Relaxed structures: I-42d CuGaSe2(101) on P21/c LaVO4(011)

2 cells of CuGaSe2(101) on 1 of LaVO4(011), with [1-1-1] along [100]; the film is strained by −0.1% and −3.7% in the plane and +1.8% along its normal. The learned potential PET-MAD placed the film on the substrate, for up to three pairs of terminations. DFT then relaxed up to 6 Å on each side of the interface, with the rest of the substrate held and the rest of the film rigid, and the same atoms of each slab alone.

The interface (20 Cu, 20 Ga, 16 La, 64 O, 40 Se and 16 V atoms), relaxed in r2SCAN+rVV10:
176
Lattice="6.707 0 0 -1.8126 9.9311 0 0 0 60.48" pbc="T T F"
O 0.639 1.717 7.115
O 2.991 0.126 7.858
V 1.866 1.356 8.227
La 5.262 1.487 8.34
O 2.964 2.649 8.664
O -1.017 7.632 8.713
O 5.479 3.839 9.005
O 3.334 9.188 9.143
O 0.902 0.809 9.531
O 1.023 5.603 9.515
La 1.105 8.12 9.709
V 4.45 8.037 9.764
V -0.137 4.514 10.14
O 3.334 6.784 10.116
La 3.185 4.385 10.373
O 5.245 1.676 10.706
O 0.915 3.37 10.849
O -1.466 8.53 11.212
O 5.472 5.191 11.278
O 3.047 0.025 11.388
La 0.786 1.089 11.92
V 4.162 1.207 11.914
O 0.901 7.202 11.994
O 3.199 2.58 12.286
O 2.92 5.327 12.716
O 5.284 0.715 13.091
La 5.337 6.804 13.127
V 1.948 6.649 13.202
O 0.661 2.806 13.729
O 3.108 7.798 13.754
O -0.995 9.214 13.864
O 5.112 4.581 14.208
O 0.87 6.113 14.401
O 2.847 0.997 14.562
La 2.89 3.499 14.679
V -0.5 3.435 14.838
V -0.044 9.769 15.179
La 3.274 9.704 15.338
O 5.13 2.275 15.455
O 5.294 7.091 15.615
O 1.052 8.622 15.809
O 0.452 3.989 16.152
O 0.608 0.466 16.288
O 3.056 5.405 16.263
V 4.216 6.554 16.814
La 0.826 6.4 16.89
O 2.665 2.573 16.97
O 3.264 7.904 17.278
O 4.712 0.673 17.693
O 5.312 6.004 18.001
La 0.443 2.177 18.081
V 3.76 2.022 18.156
O 4.921 3.171 18.708
O 0.661 8.11 18.683
O 0.817 4.587 18.818
O -1.595 9.885 19.162
O 2.682 1.486 19.355
O 2.847 6.301 19.516
La 2.89 8.804 19.633
V -0.5 8.739 19.792
V 1.769 5.142 20.133
La 5.086 5.077 20.292
O 5.13 7.579 20.409
O 0.4 2.464 20.569
O 2.865 3.995 20.763
O 0.452 9.293 21.106
O 4.868 0.778 21.217
O 0.608 5.77 21.242
V 6.02 1.926 21.754
La 2.627 1.772 21.863
O 2.717 7.874 21.92
O 5.05 3.243 22.259
O 4.786 5.978 22.664
O 0.364 1.371 22.966
V 3.86 7.361 23.082
La 0.538 7.485 23.055
O 5.011 8.51 23.634
O 2.495 3.41 23.703
O 2.713 0.025 23.774
O 0.328 5.223 24.099
O 2.833 6.865 24.318
La 4.765 4.2 24.569
V 1.382 4.094 24.829
O 4.601 1.8 24.863
V 3.509 0.517 25.218
La 0.131 0.518 25.255
O 0.228 2.991 25.433
O 0.542 7.608 25.529
O 2.825 9.281 25.772
O 2.425 4.783 25.992
O 2.27 0.89 26.282
O 5.026 5.945 26.297
V -0.601 7.22 26.709
La 2.764 7.083 26.762
O 5.053 8.504 26.901
O 0.441 6.918 28.084
Se 0.823 3.878 28.861
Se 3.285 9.222 29.114
Ga -0.054 5.901 29.641
Se 4.228 5.636 29.871
Se 1.5 0.464 30.02
Ga 3.774 0.807 30.251
Ga 0.62 2.564 30.779
Ga 3.216 7.565 30.854
Se 0.928 7.061 31.502
Se 5.029 2.28 31.576
Cu 3.957 4.39 31.938
Cu -0.146 9.132 32.03
Se 1.776 3.6 32.661
Se 4.306 8.619 32.727
Cu 4.989 0.691 33.344
Cu 0.718 5.609 33.385
Se 5.159 5.108 33.921
Se 2.748 0.133 33.954
Ga 1.675 2.177 34.603
Ga 4.122 7.143 34.603
Se 6.119 1.622 35.236
Se 1.859 6.587 35.236
Ga 5.071 3.667 35.887
Ga 0.811 8.632 35.887
Se 2.805 3.149 36.513
Se -1.455 8.114 36.513
Cu 6.033 0.225 37.174
Cu 1.773 5.191 37.174
Se -0.476 4.658 37.769
Se 1.971 9.623 37.769
Cu 2.738 1.726 38.432
Cu 5.186 6.691 38.432
Se 0.496 1.156 39.03
Se 2.943 6.122 39.03
Ga -0.566 3.192 39.682
Ga 1.881 8.157 39.682
Se 3.878 2.636 40.316
Se -0.381 7.602 40.316
Ga 2.83 4.681 40.967
Ga -1.43 9.647 40.967
Se 0.564 4.163 41.592
Se 3.012 9.129 41.592
Cu 3.793 1.24 42.254
Cu -0.467 6.205 42.254
Se 1.543 0.707 42.848
Se 3.99 5.672 42.848
Cu 0.498 2.74 43.512
Cu 2.945 7.705 43.512
Se 4.963 2.17 44.11
Se 0.703 7.136 44.11
Ga 3.901 4.206 44.762
Ga -0.359 9.172 44.762
Se 1.638 3.651 45.395
Se 4.085 8.616 45.395
Ga 4.85 0.73 46.047
Ga 0.59 5.696 46.047
Se 2.584 0.212 46.672
Se 5.031 5.178 46.672
Cu 1.552 2.254 47.333
Cu 3.999 7.22 47.333
Se 6.01 1.721 47.928
Se 1.75 6.687 47.928
Cu 4.944 3.748 48.579
Cu 0.685 8.713 48.579
Se 2.709 3.19 49.198
Se 5.156 8.156 49.198
Ga 5.902 0.255 49.837
Ga 1.642 5.22 49.837
Se -0.653 4.716 50.446
Se 1.794 9.681 50.446
Ga 2.629 1.826 51.218
Ga 5.076 6.792 51.218
Se 0.265 1.395 51.691
Se 2.712 6.361 51.691
Cu 5.354 3.165 52.063
Cu 1.095 8.13 52.063
Cu 3.183 4.39 52.655
Cu -1.077 9.355 52.655
Se 3.596 2.311 53.345
Se -0.664 7.277 53.345

The strained slab of I-42d CuGaSe2(101) alone (20 Cu, 20 Ga and 40 Se atoms), relaxed in r2SCAN+rVV10:
80
Lattice="6.707 0 0 -1.8126 9.9311 0 0 0 38.4" pbc="T T F"
Se 0.9 4.116 6.987
Se 3.347 9.081 6.988
Se 1.699 0.551 8.03
Se 4.147 5.518 8.03
Ga 4.031 0.773 8.171
Ga -0.229 5.739 8.171
Ga 0.785 2.607 8.816
Ga 3.232 7.572 8.817
Se 5.191 2.242 9.6
Se 0.931 7.208 9.601
Cu 4.08 4.319 10.097
Cu -0.179 9.285 10.098
Se 1.863 3.641 10.749
Se 4.31 8.606 10.749
Cu 5.041 0.689 11.411
Cu 0.781 5.655 11.412
Se 2.79 0.177 12.025
Se 5.237 5.142 12.025
Ga 1.725 2.212 12.671
Ga 4.172 7.178 12.671
Se 6.169 1.657 13.304
Se 1.909 6.622 13.304
Ga 5.121 3.701 13.955
Ga 0.861 8.667 13.955
Se 2.855 3.184 14.58
Se -1.404 8.149 14.58
Cu 6.084 0.261 15.242
Cu 1.824 5.226 15.242
Se -0.426 4.693 15.836
Se 2.022 9.658 15.836
Cu 2.789 1.76 16.5
Cu 5.236 6.726 16.5
Se 0.547 1.191 17.098
Se 2.994 6.157 17.098
Ga -0.515 3.227 17.75
Ga 1.932 8.192 17.75
Se 3.929 2.671 18.383
Se -0.331 7.637 18.383
Ga 2.881 4.716 19.035
Ga -1.379 9.682 19.035
Se 0.615 4.198 19.66
Se 3.062 9.164 19.66
Cu 3.843 1.275 20.321
Cu -0.417 6.24 20.321
Se 1.594 0.742 20.916
Se 4.041 5.707 20.916
Cu 0.548 2.775 21.579
Cu 2.996 7.74 21.579
Se 5.013 2.205 22.177
Se 0.753 7.171 22.177
Ga 3.951 4.241 22.83
Ga -0.309 9.207 22.83
Se 1.688 3.686 23.463
Se 4.136 8.651 23.463
Ga 4.9 0.765 24.115
Ga 0.64 5.731 24.115
Se 2.634 0.247 24.74
Se 5.081 5.213 24.74
Cu 1.603 2.289 25.401
Cu 4.05 7.255 25.401
Se 6.06 1.756 25.996
Se 1.8 6.722 25.996
Cu 4.995 3.783 26.647
Cu 0.735 8.748 26.647
Se 2.76 3.225 27.265
Se 5.207 8.191 27.265
Ga 5.953 0.29 27.905
Ga 1.693 5.255 27.905
Se -0.603 4.751 28.514
Se 1.844 9.716 28.514
Ga 2.679 1.861 29.286
Ga 5.127 6.827 29.286
Se 0.316 1.43 29.759
Se 2.763 6.396 29.759
Cu 5.405 3.2 30.131
Cu 1.145 8.165 30.131
Cu 3.234 4.425 30.722
Cu -1.026 9.39 30.722
Se 3.646 2.346 31.413
Se -0.613 7.312 31.413

The interface (20 Cu, 20 Ga, 16 La, 64 O, 40 Se and 16 V atoms), relaxed in r2SCAN+rVV10:
176
Lattice="6.707 0 0 -1.8126 9.9311 0 0 0 60.48" pbc="T T F"
O 0.639 1.717 7.257
O 2.991 0.126 8.001
V 1.866 1.356 8.37
La 5.262 1.487 8.482
O 2.964 2.649 8.806
O -1.017 7.632 8.855
O 5.479 3.839 9.148
O 3.334 9.188 9.286
O 0.902 0.809 9.673
O 1.023 5.603 9.657
V 4.45 8.037 9.906
La 1.105 8.12 9.851
V -0.137 4.514 10.282
O 3.334 6.784 10.258
La 3.185 4.385 10.515
O 5.245 1.676 10.849
O 0.915 3.37 10.991
O 5.472 5.191 11.42
O -1.466 8.53 11.354
O 3.047 0.025 11.53
La 0.786 1.089 12.062
V 4.162 1.207 12.057
O 0.901 7.202 12.137
O 3.199 2.58 12.428
O 2.92 5.327 12.859
O 5.284 0.715 13.233
V 1.948 6.649 13.345
La 5.337 6.804 13.269
O 0.661 2.806 13.871
O 3.108 7.798 13.896
O -0.995 9.214 14.007
O 5.112 4.581 14.35
O 0.87 6.113 14.544
O 2.847 0.997 14.704
La 2.89 3.499 14.821
V -0.5 3.435 14.981
V -0.044 9.769 15.321
La 3.274 9.704 15.481
O 5.13 2.275 15.597
O 5.294 7.091 15.758
O 1.052 8.622 15.951
O 0.452 3.989 16.295
O 0.608 0.466 16.43
O 3.056 5.405 16.405
La 0.826 6.4 17.032
V 4.216 6.554 16.957
O 2.665 2.573 17.112
O 3.264 7.904 17.42
O 4.712 0.673 17.835
O 5.312 6.004 18.143
La 0.443 2.177 18.223
V 3.76 2.022 18.299
O 0.661 8.11 18.825
O 4.921 3.171 18.85
O 0.817 4.587 18.961
O -1.595 9.885 19.304
O 2.682 1.486 19.498
O 2.847 6.301 19.658
La 2.89 8.804 19.775
V -0.5 8.739 19.935
V 1.769 5.142 20.275
La 5.086 5.077 20.435
O 5.13 7.579 20.551
O 0.4 2.464 20.712
O 2.865 3.995 20.905
O 0.452 9.293 21.249
O 4.868 0.778 21.359
O 0.608 5.77 21.384
V 6.029 1.92 21.899
La 2.64 1.772 22.004
O 2.675 7.844 22.015
O 5.071 3.248 22.393
O 4.715 5.973 22.837
O 0.388 1.365 23.104
V 3.767 7.355 23.218
La 0.456 7.492 23.203
O 4.907 8.534 23.72
O 2.491 3.423 23.812
O 2.747 0.021 23.895
O 0.339 5.252 24.341
O 2.642 6.933 24.416
La 4.776 4.159 24.725
O 4.659 1.748 24.914
V 1.405 4.069 24.983
V 3.586 0.484 25.332
La 0.245 0.464 25.36
O 0.269 2.934 25.562
O 0.268 7.977 25.654
O 2.947 9.289 25.933
O 2.501 4.686 26.135
O 4.886 6.09 26.166
O 2.365 0.941 26.386
La 2.678 7.058 26.827
V -0.665 7.185 26.841
O 4.987 8.326 27.588
O 0.52 6.376 27.758
Se 5.54 3.726 28.843
Cu 3.999 9.194 28.978
Se 1.69 9.079 29.061
Cu 0.712 4.997 29.18
Cu 5.015 5.631 30.124
Cu 2.561 0.879 30.27
Se 2.6 5.597 30.393
Se 0.257 0.64 30.46
Ga 5.835 2.728 30.954
Ga 1.596 7.725 31.004
Se -0.678 7.078 31.66
Se 3.642 2.156 31.824
Ga 2.47 4.156 32.365
Ga 4.93 9.105 32.361
Se 0.215 3.633 32.947
Se 2.672 8.598 32.989
Cu -0.817 5.677 33.616
Cu 3.434 0.68 33.675
Se 1.178 0.2 34.23
Se 3.625 5.165 34.23
Cu 0.133 2.233 34.893
Cu 2.58 7.198 34.893
Se 4.598 1.663 35.491
Se 0.338 6.629 35.491
Ga 3.536 3.699 36.144
Ga -0.724 8.665 36.144
Se 1.273 3.144 36.777
Se 3.72 8.109 36.777
Ga 4.485 0.223 37.429
Ga 0.225 5.188 37.429
Se 4.666 4.671 38.054
Se 0.406 9.636 38.054
Cu 1.187 1.747 38.715
Cu 3.634 6.713 38.715
Se 5.645 1.214 39.31
Se 1.385 6.18 39.31
Cu 4.599 3.247 39.973
Cu 0.34 8.213 39.973
Se 2.357 2.678 40.571
Se 4.804 7.643 40.571
Ga 1.295 4.714 41.224
Ga 3.742 9.679 41.224
Se 5.739 4.158 41.857
Se 1.48 9.124 41.857
Ga 2.244 1.237 42.508
Ga 4.691 6.203 42.508
Se -0.022 0.72 43.133
Se 2.425 5.685 43.133
Cu 5.654 2.762 43.795
Cu 1.394 7.727 43.795
Se 3.404 2.228 44.389
Se -0.856 7.194 44.389
Cu 2.359 4.262 45.053
Cu 4.806 9.227 45.053
Se 0.117 3.692 45.651
Se 2.564 8.658 45.651
Ga 3.314 0.763 46.303
Ga -0.945 5.728 46.303
Se 1.052 0.207 46.936
Se 3.499 5.173 46.936
Ga 0.004 2.252 47.588
Ga 2.451 7.217 47.588
Se 4.44 1.746 48.207
Se 0.181 6.711 48.207
Cu 3.351 3.758 48.889
Cu -0.909 8.724 48.889
Se 1.09 3.28 49.471
Se 3.537 8.246 49.471
Cu 4.443 0.428 50.217
Cu 0.184 5.393 50.217
Se 4.572 4.833 50.633
Se 0.312 9.799 50.633
Ga 0.936 1.838 51.427
Ga 3.383 6.804 51.427
Ga 4.075 3.008 52.035
Ga -0.184 7.973 52.035
Se 5.49 1.163 52.23
Se 1.23 6.128 52.23
Se 2.113 2.822 53.238
Se 4.56 7.787 53.238

The strained slab of I-42d CuGaSe2(101) alone (20 Cu, 20 Ga and 40 Se atoms), relaxed in r2SCAN+rVV10:
80
Lattice="6.707 0 0 -1.8126 9.9311 0 0 0 38.4" pbc="T T F"
Se 5.652 3.804 6.996
Se 1.392 8.77 6.995
Cu 0.849 4.763 7.662
Cu 3.297 9.728 7.66
Cu 2.694 0.687 8.311
Cu 5.14 5.653 8.312
Se 0.253 0.666 8.631
Se 2.7 5.632 8.633
Ga 5.82 2.76 9.135
Ga 1.56 7.726 9.135
Se 3.581 2.124 9.903
Se -0.68 7.09 9.903
Ga 2.446 4.149 10.536
Ga 4.893 9.116 10.535
Se 0.185 3.639 11.145
Se 2.632 8.605 11.145
Cu 3.405 0.703 11.819
Cu -0.855 5.669 11.819
Se 1.145 0.2 12.404
Se 3.592 5.166 12.404
Cu 0.099 2.234 13.067
Cu 2.547 7.199 13.067
Se 4.564 1.664 13.665
Se 0.304 6.63 13.665
Ga 3.502 3.7 14.318
Ga -0.758 8.666 14.318
Se 1.239 3.145 14.951
Se 3.687 8.11 14.951
Ga 4.451 0.224 15.602
Ga 0.191 5.189 15.602
Se 4.632 4.672 16.227
Se 0.373 9.637 16.227
Cu 1.153 1.748 16.889
Cu 3.601 6.714 16.889
Se 5.611 1.215 17.483
Se 1.351 6.18 17.483
Cu 4.566 3.248 18.147
Cu 0.306 8.214 18.147
Se 2.323 2.679 18.745
Se 4.771 7.644 18.745
Ga 1.262 4.715 19.397
Ga 3.709 9.68 19.397
Se 5.706 4.159 20.03
Se 1.446 9.124 20.03
Ga 2.21 1.238 20.682
Ga 4.658 6.204 20.682
Se -0.055 0.721 21.307
Se 2.392 5.686 21.307
Cu 5.62 2.763 21.969
Cu 1.36 7.728 21.969
Se 3.371 2.229 22.563
Se -0.889 7.195 22.563
Cu 2.325 4.263 23.227
Cu 4.772 9.228 23.227
Se 0.083 3.693 23.825
Se 2.53 8.659 23.825
Ga 3.281 0.763 24.477
Ga -0.979 5.729 24.477
Se 1.018 0.208 25.11
Se 3.465 5.173 25.11
Ga -0.03 2.252 25.762
Ga 2.417 7.218 25.762
Se 4.407 1.746 26.381
Se 0.147 6.712 26.381
Cu 3.317 3.759 27.063
Cu -0.942 8.724 27.063
Se 1.057 3.281 27.645
Se 3.504 8.246 27.645
Cu 4.41 0.429 28.391
Cu 0.15 5.394 28.391
Se 4.538 4.834 28.806
Se 0.279 9.8 28.806
Ga 0.902 1.839 29.601
Ga 3.35 6.805 29.601
Ga 4.042 3.008 30.209
Ga -0.218 7.974 30.209
Se 5.457 1.163 30.403
Se 1.197 6.129 30.403
Se 2.079 2.823 31.411
Se 4.526 7.788 31.411
